Relaxed structures: Im-3m Na(110) on P6/mmm YSi2(11-20)

11 cells of Na(110) on 5 of YSi2(11-20), with [1-13] along [1-100]; the film is strained by +1.5% and +1.3% in the plane and −1.0% along its normal. The learned potential PET-MAD placed the film on the substrate, for up to three pairs of terminations. DFT then relaxed up to 6 Å on each side of the interface, with the rest of the substrate held and the rest of the film rigid, and the same atoms of each slab alone.

The interface (Na44Si60Y30), relaxed in r2SCAN+rVV10:
134
Lattice="0 7.0437 0 -19.8767 0 0 0 0 34.56" pbc="T T F"
Si -17.89 1.231 6.603
Si -13.915 1.231 6.603
Si -9.939 1.231 6.603
Si -5.964 1.231 6.603
Si -1.988 1.231 6.603
Si -17.892 5.827 6.606
Si -13.916 5.827 6.606
Si -9.941 5.827 6.606
Si -5.966 5.827 6.606
Si -1.99 5.827 6.606
Y -15.906 3.533 6.872
Y -11.931 3.533 6.872
Y -7.955 3.533 6.872
Y -3.98 3.533 6.872
Y -0.005 3.533 6.872
Y -15.904 0.005 8.661
Y -11.929 0.005 8.661
Y -7.954 0.005 8.661
Y -3.978 0.005 8.661
Y -0.003 0.005 8.661
Si -17.891 2.324 8.686
Si -13.916 2.324 8.686
Si -9.941 2.324 8.686
Si -5.965 2.324 8.686
Si -1.99 2.324 8.686
Si -17.893 4.73 8.69
Si -13.918 4.73 8.69
Si -9.943 4.73 8.69
Si -5.967 4.73 8.69
Si -1.992 4.73 8.69
Si -17.89 1.167 10.705
Si -13.915 1.167 10.705
Si -9.94 1.167 10.705
Si -5.964 1.167 10.705
Si -1.989 1.167 10.705
Y -15.903 3.525 10.717
Y -11.928 3.525 10.717
Y -7.952 3.525 10.717
Y -3.977 3.525 10.717
Y -0.002 3.525 10.717
Si -17.886 5.884 10.708
Si -13.911 5.884 10.708
Si -9.935 5.884 10.708
Si -5.96 5.884 10.708
Si -1.984 5.884 10.708
Y -15.902 0.011 12.681
Y -11.926 0.002 12.681
Y -0.003 0.012 12.683
Si -17.892 2.357 12.7
Si -13.913 2.361 12.695
Si -9.939 2.367 12.694
Si -5.964 2.371 12.692
Si -1.99 2.364 12.7
Si -17.889 4.675 12.692
Si -13.915 4.679 12.695
Si -9.941 4.684 12.696
Si -5.962 4.689 12.701
Si -1.987 4.684 12.701
Y -7.95 7.038 12.682
Y -3.972 7.035 12.683
Si -17.892 1.224 14.744
Si -13.907 1.202 14.721
Si -9.934 1.181 14.705
Si -5.956 1.153 14.685
Si -1.987 1.186 14.721
Y -15.898 3.532 14.725
Y -11.927 3.524 14.73
Y -7.955 3.515 14.725
Y -3.976 3.508 14.735
Y 0 3.54 14.733
Si -9.944 5.847 14.719
Si -5.959 5.826 14.742
Si -17.895 5.897 14.681
Si -13.918 5.869 14.703
Si -1.988 5.859 14.725
Y -15.899 0.015 16.46
Y -11.926 0.003 16.462
Y -3.969 0.002 16.492
Y -0.005 0.004 16.491
Y -7.954 7.034 16.459
Si -6.009 2.279 16.746
Si -17.844 4.77 16.742
Si -17.91 2.336 16.842
Si -13.923 2.318 16.814
Si -9.955 2.292 16.794
Si -1.969 2.326 16.806
Si -9.931 4.733 16.813
Si -5.949 4.717 16.84
Si -1.999 4.723 16.816
Si -13.898 4.76 16.793
Na -7.974 3.351 18.832
Na -11.927 3.529 18.831
Na -15.877 3.706 18.828
Na -4.189 2.955 18.861
Na -19.632 4.162 18.9
Na -13.891 0.161 19.409
Na -17.758 0.483 19.44
Na -6.084 6.608 19.436
Na -9.958 6.896 19.411
Na -1.307 1.47 19.621
Na -2.642 5.626 19.631
Na -7.564 1.14 22.106
Na -11.156 1.728 22.085
Na -14.723 2.304 22.08
Na -18.285 2.893 22.077
Na -5.516 4.193 22.068
Na -9.068 4.797 22.089
Na -12.636 5.382 22.092
Na -16.25 5.951 22.098
Na -3.879 0.518 22.166
Na -0.064 6.582 22.171
Na -1.964 3.546 22.29
Na -13.707 0.348 25.061
Na -17.321 0.989 25.061
Na -1.058 1.629 25.061
Na -4.672 2.269 25.061
Na -8.286 2.909 25.061
Na -11.9 3.55 25.061
Na -15.514 4.19 25.061
Na -19.128 4.83 25.061
Na -2.865 5.471 25.061
Na -6.479 6.111 25.061
Na -10.093 6.752 25.061
Na -3.769 0.352 27.987
Na -7.383 0.993 27.987
Na -10.997 1.633 27.987
Na -14.611 2.273 27.987
Na -18.224 2.913 27.987
Na -1.962 3.554 27.987
Na -5.576 4.194 27.987
Na -9.19 4.835 27.987
Na -12.804 5.475 27.987
Na -16.418 6.115 27.987
Na -0.155 6.756 27.987

The strained slab of Im-3m Na(110) alone (Na44), relaxed in r2SCAN+rVV10:
44
Lattice="0 7.0437 0 -19.8767 0 0 0 0 22.4" pbc="T T F"
Na -13.704 0.352 6.836
Na -17.313 0.998 6.837
Na -1.045 1.631 6.833
Na -4.664 2.269 6.84
Na -8.281 2.916 6.839
Na -11.899 3.557 6.836
Na -15.516 4.2 6.833
Na -19.13 4.835 6.838
Na -2.865 5.467 6.839
Na -6.475 6.111 6.842
Na -10.088 6.754 6.84
Na -3.771 0.352 9.716
Na -7.385 0.995 9.716
Na -10.996 1.633 9.714
Na -14.608 2.276 9.709
Na -18.222 2.918 9.715
Na -1.948 3.552 9.711
Na -5.563 4.192 9.714
Na -9.182 4.833 9.717
Na -12.803 5.475 9.716
Na -16.418 6.118 9.711
Na -0.156 6.761 9.715
Na -13.704 0.353 12.641
Na -17.318 0.994 12.641
Na -1.055 1.634 12.641
Na -4.669 2.274 12.641
Na -8.283 2.914 12.641
Na -11.897 3.555 12.641
Na -15.511 4.195 12.641
Na -19.125 4.836 12.641
Na -2.862 5.476 12.641
Na -6.476 6.116 12.641
Na -10.09 6.757 12.641
Na -3.765 0.357 15.567
Na -7.38 0.998 15.567
Na -10.993 1.638 15.567
Na -14.607 2.278 15.567
Na -18.221 2.918 15.567
Na -1.959 3.559 15.567
Na -5.572 4.199 15.567
Na -9.187 4.84 15.567
Na -12.8 5.48 15.567
Na -16.414 6.12 15.567
Na -0.152 6.761 15.567
